Relaxed point defects in Li8CdSn4Te3S10 (C2)

Each is one defect in a periodic cell, named by the atoms that it adds and removes. Nearby atoms may have rearranged, and its site needn't be the most stable one. Unless it was free, the lattice is the bulk crystal's, which may come from another functional.

Sn in place of one Cd atom (Cd2Li24S30Sn13Te9, charge +2), relaxed in r2SCAN:
78
Lattice="6.427 8.7462 0.0051 6.427 -8.7462 0.0051 -1.3859 0 -17" pbc="T T T"
Li 2.767 -5.544 -16.207
Li 9.195 -2.627 -16.241
Li 2.769 0.289 -16.245
S 7.61 -4.391 -15.632
S 1.191 -1.464 -15.609
S 7.623 1.435 -15.61
Sn 5.675 -3.186 -15.002
Sn -0.758 -0.261 -15.019
Sn 5.698 2.67 -15.003
S 3.758 1.468 -14.354
S 3.723 -4.34 -14.301
S 10.155 -1.438 -14.33
Li 2.204 3.237 -13.759
Li 2.17 -2.557 -13.68
Li 8.568 0.303 -13.699
Te 6.343 -7.136 -13.029
Te 6.271 -1.367 -12.952
Te 6.358 4.491 -12.991
Li 4.063 -5.672 -12.331
Li 4.071 0.304 -12.284
Li 4.134 6.06 -12.313
S 8.903 1.458 -11.568
S 2.528 4.371 -11.6
S 2.472 -1.344 -11.504
Sn 0.493 -0.16 -11.013
Sn 7.14 -3.029 -10.943
Sn 7.016 2.756 -10.948
S 5.068 1.443 -10.392
S 5.022 7.287 -10.367
S 5.119 -4.448 -10.331
Li 3.039 -2.969 -9.795
Li 9.519 -0.059 -9.827
Li 3.219 2.919 -9.798
S 7.736 -1.621 -9.091
S 1.195 1.409 -9.129
S 7.723 4.218 -9.149
Sn 5.737 -5.931 -8.493
Cd 5.737 -0.135 -8.495
Cd 5.736 5.658 -8.495
S 3.735 -1.619 -7.901
S 10.277 1.411 -7.861
S 3.747 4.22 -7.842
Li 8.428 -2.969 -7.195
Li 1.949 -0.057 -7.163
Li 8.251 2.919 -7.191
S 6.353 -4.449 -6.655
S 6.403 1.442 -6.598
S 6.448 7.285 -6.623
Sn 4.33 -3.029 -6.05
Sn 10.976 -0.16 -5.979
Sn 4.453 2.755 -6.045
S 8.997 -1.343 -5.486
S 2.568 1.458 -5.42
S 8.944 4.372 -5.388
Li 7.405 -5.67 -4.659
Li 7.402 0.308 -4.702
Li 7.337 6.062 -4.675
Te 5.126 -7.139 -3.964
Te 5.2 -1.366 -4.041
Te 5.111 4.492 -4.003
Li 9.298 -2.557 -3.307
Li 2.899 0.305 -3.285
Li 9.266 3.238 -3.227
S 7.748 -4.341 -2.686
S 1.316 -1.438 -2.655
S 7.715 1.47 -2.63
Sn 5.794 -3.187 -1.989
Sn 12.227 -0.261 -1.972
Sn 5.771 2.672 -1.988
S 3.861 -4.39 -1.354
S 10.28 -1.465 -1.378
S 3.849 1.436 -1.375
Li 8.702 -5.544 -0.779
Li 2.275 -2.627 -0.744
Li 8.702 0.29 -0.74
Te 6.427 -7.156 0.003
Te 6.427 -1.342 0.002
Te 6.427 4.499 0.004

Sn in place of one Cd atom (Cd2Li24S30Sn13Te9, charge +1, atomic moments summing to 0.7 μB), loosely relaxed in r2SCAN:
78
Lattice="6.427 8.7462 0.0051 6.427 -8.7462 0.0051 -1.3859 0 -17" pbc="T T T"
Li 2.783 -5.537 -16.234
Li 9.214 -2.623 -16.228
Li 2.782 0.294 -16.24
S 7.626 -4.373 -15.632
S 1.198 -1.457 -15.636
S 7.631 1.457 -15.63
Sn 5.692 -3.157 -15.017
Sn -0.741 -0.249 -15.018
Sn 5.695 2.674 -15.008
S 3.754 -4.345 -14.342
S 10.174 -1.433 -14.331
S 3.749 1.484 -14.35
Li 2.176 -2.592 -13.734
Li 8.61 0.334 -13.721
Li 2.186 3.247 -13.74
Te 6.364 -7.157 -13.001
Te 6.343 -1.301 -13.013
Te 6.37 4.502 -12.988
Li 4.101 -5.61 -12.323
Li 4.101 0.27 -12.295
Li 4.137 6.07 -12.3
S 2.521 -1.432 -11.599
S 8.95 1.478 -11.58
S 2.518 4.404 -11.61
Sn 7.108 -3.008 -10.96
Sn 0.6 -0.195 -10.986
Sn 7.052 2.751 -10.928
S 5.104 -4.336 -10.431
S 5.09 1.449 -10.405
S 5.08 7.28 -10.388
Li 3.093 -2.955 -9.801
Li 9.55 -0.072 -9.825
Li 3.197 2.901 -9.825
S 1.332 1.303 -9.162
S 7.74 -1.593 -9.12
S 7.744 4.222 -9.134
Sn 5.71 -5.974 -8.508
Cd 5.735 -0.136 -8.496
Cd 5.738 5.66 -8.493
S 3.731 -1.598 -7.872
S 3.731 4.223 -7.855
S 10.113 1.271 -7.803
Li 8.373 -2.963 -7.196
Li 1.915 -0.071 -7.16
Li 8.265 2.893 -7.164
S 6.37 -4.368 -6.586
S 6.379 1.443 -6.583
S 6.39 7.272 -6.594
Sn 4.418 2.748 -6.064
Sn 4.371 -3.025 -6.043
Sn 10.861 -0.221 -5.99
S 8.941 -1.46 -5.378
S 2.526 1.474 -5.405
S 8.96 4.393 -5.382
Li 7.366 -5.619 -4.669
Li 7.371 0.261 -4.694
Li 7.344 6.066 -4.686
Te 5.102 -7.17 -3.992
Te 5.132 -1.322 -3.993
Te 5.105 4.501 -4.007
Li 2.867 0.326 -3.268
Li 9.295 -2.609 -3.24
Li 9.287 3.241 -3.246
S 1.301 -1.436 -2.652
S 7.715 -4.36 -2.643
S 7.724 1.479 -2.639
Sn 5.777 -3.163 -1.98
Sn 12.215 -0.253 -1.968
Sn 5.778 2.669 -1.984
S 3.844 -4.375 -1.354
S 3.843 1.452 -1.359
S 10.276 -1.461 -1.346
Li 2.258 -2.623 -0.754
Li 8.689 -5.543 -0.748
Li 8.692 0.294 -0.747
Te 6.428 -7.16 0.005
Te 6.429 -1.33 -0.001
Te 6.427 4.506 0.003

Li in place of one Cd atom (Cd5Li49S60Sn24Te18, charge -1), relaxed in r2SCAN:
156
Lattice="12.8541 -5.8308 0.0102 -6.427 -14.577 -0.0051 5.0411 -2.9154 -16.9949" pbc="T T T"
Te 11.476 -21.745 -16.984
Te 11.469 -15.916 -16.985
Li 9.225 -20.111 -16.225
Li 2.792 -17.197 -16.236
Li 9.22 -14.284 -16.23
Li 2.79 -11.371 -16.236
Li 15.648 -11.358 -16.226
Li 9.219 -8.443 -16.23
S 7.624 -16.03 -15.636
S 1.199 -13.115 -15.642
S 14.054 -13.108 -15.634
S 7.628 -10.195 -15.639
S 14.051 -7.281 -15.633
S 7.626 -4.373 -15.639
Sn 12.129 -17.729 -14.958
Sn 5.694 -14.813 -14.981
Sn 12.124 -11.896 -14.974
Sn 5.698 -8.98 -14.98
Sn 12.124 -6.061 -14.979
Sn 5.71 -3.147 -14.958
S 10.181 -18.929 -14.326
S 3.749 -16.01 -14.336
S 10.176 -13.091 -14.333
S 3.751 -10.177 -14.342
S 10.179 -7.26 -14.332
S 3.753 -4.348 -14.342
Li 8.595 -17.175 -13.717
Li 2.149 -14.261 -13.71
Li 8.587 -11.341 -13.719
Li 2.153 -8.433 -13.724
Li 15.026 -8.42 -13.718
Li 8.592 -5.502 -13.715
Te 6.352 -18.823 -12.973
Te -0.075 -15.916 -12.959
Te 12.8 -15.924 -12.957
Te 6.355 -12.996 -12.973
Te 12.784 -10.08 -12.966
Te 6.356 -7.163 -12.972
Li 4.1 -17.25 -12.271
Li 10.559 -14.343 -12.282
Li 4.095 -11.418 -12.28
Li 10.543 -8.494 -12.275
Li 4.114 -5.573 -12.28
Li 10.559 -20.132 -12.23
S 8.933 -21.842 -11.608
S 2.5 -18.933 -11.605
S 8.939 -16.011 -11.595
S 2.507 -13.093 -11.597
S 8.935 -10.177 -11.598
S 2.509 -7.262 -11.609
Sn 7.059 -20.572 -10.913
Sn 0.648 -17.63 -10.855
Sn 7.052 -14.746 -10.916
Sn 0.58 -11.886 -10.889
Sn 13.479 -11.828 -10.906
Sn 7.05 -8.907 -10.913
S 5.085 -16.034 -10.392
S 11.518 -13.13 -10.385
S 5.092 -10.215 -10.397
S 11.519 -7.295 -10.387
S 5.102 -4.39 -10.408
S -1.329 -13.174 -10.341
Li 9.625 -17.562 -9.809
Li 3.083 -14.656 -9.801
Li 9.575 -11.71 -9.805
Li 3.136 -8.805 -9.819
Li 9.573 -5.87 -9.809
Li 3.187 -2.935 -9.785
S 1.32 -10.355 -9.154
S 7.74 -19.091 -9.135
S 1.266 -16.15 -9.112
S 7.744 -13.263 -9.136
S 14.181 -10.347 -9.134
S 7.742 -7.435 -9.13
Cd 5.728 -17.658 -8.499
Li -0.693 -14.741 -8.501
Cd 5.724 -11.833 -8.494
Cd -0.693 -8.94 -8.501
Cd 12.18 -8.903 -8.484
Cd 5.732 -5.972 -8.493
S -2.652 -16.149 -7.886
S 3.718 -13.265 -7.852
S 3.725 -7.439 -7.863
S 3.716 -19.092 -7.846
S 10.147 -16.184 -7.836
S 10.161 -10.345 -7.847
Li 8.384 -20.483 -7.19
Li 1.855 -17.513 -7.21
Li 8.327 -14.633 -7.176
Li 1.836 -11.731 -7.179
Li 8.322 -8.796 -7.175
Li 1.9 -5.874 -7.177
S -0.06 -13.175 -6.658
S 6.373 -16.041 -6.596
S 6.374 -10.213 -6.596
S -0.048 -7.3 -6.606
S 12.812 -7.288 -6.587
S 6.364 -4.39 -6.58
Sn 4.405 -14.747 -6.077
Sn -1.968 -11.885 -6.11
Sn 10.849 -11.83 -6.068
Sn 4.407 -8.913 -6.078
Sn 10.847 -5.992 -6.068
Sn 4.392 -3.052 -6.137
S 8.958 -18.921 -5.392
S 2.53 -16.011 -5.379
S 8.957 -13.088 -5.385
S 2.526 -10.181 -5.392
S 8.962 -7.263 -5.383
S 2.539 -4.353 -5.388
Li 0.907 -14.299 -4.759
Li 7.369 -17.244 -4.715
Li 7.347 -11.415 -4.705
Li 0.909 -8.511 -4.707
Li 7.356 -5.575 -4.711
Li 0.944 -2.67 -4.72
Te 5.112 -18.823 -4.012
Te -1.311 -15.915 -4.037
Te 5.108 -12.999 -4.014
Te -1.33 -10.094 -4.031
Te 11.544 -10.08 -4.011
Te 5.113 -7.166 -4.019
Li 2.871 -17.169 -3.266
Li -3.536 -14.257 -3.29
Li 9.314 -14.265 -3.268
Li 2.871 -11.345 -3.272
Li 9.307 -8.421 -3.263
Li 2.879 -5.5 -3.275
S 7.716 -16.007 -2.651
S 1.287 -13.099 -2.661
S 7.719 -10.175 -2.65
S 1.294 -7.26 -2.657
S 1.293 -1.431 -2.658
S 7.715 -4.351 -2.647
Sn 5.77 -14.812 -2.006
Sn -0.66 -11.897 -2.03
Sn 5.768 -8.982 -2.012
Sn -0.654 -6.068 -2.013
Sn 12.205 -6.06 -2.001
Sn 5.761 -3.147 -2.028
S -2.584 -13.113 -1.357
S 3.84 -10.199 -1.351
S -2.585 -7.28 -1.356
S 3.843 -16.028 -1.347
S 10.273 -7.276 -1.347
S 3.841 -4.369 -1.35
Li 2.246 -14.279 -0.762
Li -4.175 -11.365 -0.764
Li 8.673 -11.366 -0.752
Li 2.246 -8.45 -0.759
Li 8.679 -5.528 -0.755
Li 2.254 -2.615 -0.762
Te 0 -15.913 -0.005
Te -0.001 -10.085 -0.003
Te 6.427 -7.165 0.003
Te 0.002 -4.248 -0.001
